Relaxed crystal structures

CrF2 (P42/mnm), relaxed in r2SCAN+U:
{"group": "P4_2/mnm", "cell": {"a": 5.21, "c": 3.068}, "sites": [["Cr", "2a", 0, 0, 0], ["F", "4f", 0.3247, 0.3247, 0]]}

CrF2 (Pbca), relaxed in r2SCAN+U:
{"group": "Pbca", "cell": {"a": 4.871, "b": 5.324, "c": 5.711}, "sites": [["Cr", "4a", 0, 0, 0], ["F", "8c", 0.3195, 0.3078, 0.3778]]}

CrF3 (Cmcm), relaxed in r2SCAN+U:
{"group": "Cmcm", "cell": {"a": 7.284, "b": 12.425, "c": 7.327}, "sites": [["Cr", "4b", 0, 0.5, 0], ["Cr", "8d", 0.25, 0.25, 0], ["F", "8f", 0, 0.2174, -0.0541], ["F", "16h", 0.1862, 0.3961, 0.0505], ["F", "4c", 0, 0.544, 0.25], ["F", "8g", 0.2074, 0.2141, 0.25]]}

SrCrF5 (C2/c), relaxed in r2SCAN+U:
{"group": "C2/c", "cell": {"a": 9.3, "b": 6.721, "c": 7.722, "beta": 114.55}, "sites": [["Sr", "4e", 0, 0.547, 0.25], ["Cr", "4a", 0, 0, 0], ["F", "4e", 0, 0.9372, 0.25], ["F", "8f", 0.9888, 0.7179, 0.5283], ["F", "8f", 0.779, 1.0186, 0.3873]]}
